Relaxed structures: Si0.625Ge0.3125Sn0.0625/Si0.25Ge0.75 on Si0.25Ge0.75(001)

Each layer is strained to the substrate's lattice, and an alloy is one quasirandom cell.

Bulk Si0.625Ge0.3125Sn0.0625, strained in its (001) plane (10 Ge, 20 Si and 2 Sn atoms), relaxed in r2SCAN+rVV10:
32
Lattice="7.9139 0 0 0 7.9139 0 0 0 11.07" pbc="T T T"
Si 3.969 0.001 0.678
Si 3.943 3.953 0.653
Si 0.023 4.064 0.754
Ge 7.908 7.806 0.779
Ge 5.917 4.092 2.021
Si 5.888 7.783 2.037
Ge 2.002 3.97 2.125
Ge 2.032 7.906 2.143
Si 1.989 1.98 3.52
Sn 5.931 1.956 3.479
Si 2.004 5.937 3.529
Si 5.906 5.965 3.497
Si 7.905 5.969 4.829
Si 0.112 1.947 4.924
Si 3.849 1.976 4.95
Si 3.963 5.939 4.854
Si 3.963 3.988 6.197
Ge 7.902 3.97 6.222
Si 0.018 7.901 6.247
Si 3.937 7.88 6.222
Si 5.913 0.012 7.55
Si 5.884 3.941 7.564
Ge 2.025 4.012 7.597
Si 1.998 7.86 7.579
Ge 2.095 1.945 8.92
Si 5.811 1.975 8.884
Ge 5.924 5.934 8.94
Si 1.988 5.965 8.969
Ge 0.04 5.916 10.342
Si 3.989 1.967 10.384
Sn 7.878 1.994 10.368
Ge 3.918 5.945 10.366

A superlattice of the two layers (52 Ge, 41 Si and 3 Sn atoms), relaxed in r2SCAN:
96
Lattice="7.9139 0 0 0 7.9139 0 0 0 33.3618" pbc="T T T"
Si 0.018 3.975 0.71
Si 3.94 3.954 0.705
Si 3.958 7.908 0.711
Ge 7.91 7.888 0.729
Ge 5.937 4.064 2.025
Si 5.902 7.803 2.026
Ge 1.976 3.959 2.126
Ge 2.01 7.909 2.143
Sn 5.929 1.949 3.501
Si 1.984 1.977 3.526
Si 1.978 5.934 3.519
Si 5.93 5.965 3.469
Si 3.965 5.938 4.817
Si 7.901 5.969 4.833
Si 0.113 1.944 4.933
Si 3.842 1.974 4.953
Si 3.963 3.994 6.181
Ge 7.9 3.97 6.221
Si 0.017 7.898 6.247
Si 3.936 7.872 6.206
Si 5.909 0.01 7.539
Si 5.879 3.943 7.554
Ge 2.028 4.016 7.588
Si 2 7.857 7.568
Ge 2.098 1.944 8.906
Si 5.807 1.975 8.868
Ge 5.923 5.935 8.929
Si 1.99 5.968 8.959
Ge 0.041 5.919 10.327
Si 3.991 1.966 10.37
Sn 7.875 1.994 10.352
Ge 3.917 5.95 10.354
Si 3.973 0.004 11.738
Si 3.943 3.954 11.7
Si 0.024 4.068 11.806
Ge 7.905 7.807 11.837
Ge 5.914 4.099 13.065
Si 5.888 7.781 13.102
Ge 2.008 3.969 13.172
Ge 2.033 7.912 13.198
Sn 5.934 1.968 14.524
Si 1.99 1.987 14.576
Si 2.012 5.937 14.573
Si 5.9 5.957 14.56
Si 0.003 5.947 15.86
Si 3.954 5.937 15.918
Si 0.109 1.977 15.969
Si 3.856 1.987 15.989
Ge 0.017 3.983 17.273
Ge 3.942 3.979 17.314
Ge 0.021 7.896 17.298
Ge 3.94 7.901 17.313
Ge 1.968 3.982 18.731
Ge 5.949 3.981 18.71
Ge 1.979 7.897 18.748
Ge 5.939 7.896 18.73
Ge 1.993 1.988 20.146
Ge 5.922 1.993 20.139
Si 5.945 5.927 20.109
Ge 1.97 5.932 20.157
Si 3.962 2.013 21.524
Ge 3.993 5.903 21.506
Ge 7.878 5.93 21.54
Ge 7.911 1.985 21.572
Ge 3.971 0.022 22.872
Si 3.944 3.939 22.897
Si 0.013 3.97 22.933
Si 7.902 7.902 22.91
Si 1.987 3.963 24.243
Ge 5.927 3.983 24.277
Ge 1.96 7.906 24.263
Ge 5.955 7.886 24.301
Ge 1.974 2.009 25.647
Ge 5.941 1.984 25.673
Ge 2.006 5.903 25.667
Si 5.911 5.929 25.692
Si 3.98 5.931 27.047
Ge 3.96 1.98 27.069
Ge 7.913 1.989 27.084
Ge 7.891 5.923 27.061
Ge 3.97 3.987 28.453
Ge 7.903 3.957 28.508
Ge 3.966 7.88 28.451
Ge 7.908 7.912 28.486
Ge 1.991 0.004 29.877
Ge 1.999 3.949 29.88
Ge 5.917 3.982 29.924
Ge 5.925 7.885 29.92
Ge 2.019 1.976 31.327
Ge 5.895 1.979 31.333
Ge 1.987 5.934 31.266
Si 5.927 5.931 31.313
Ge 7.913 1.999 32.719
Ge 0 5.907 32.661
Ge 3.956 5.932 32.692
Si 3.958 1.972 32.757
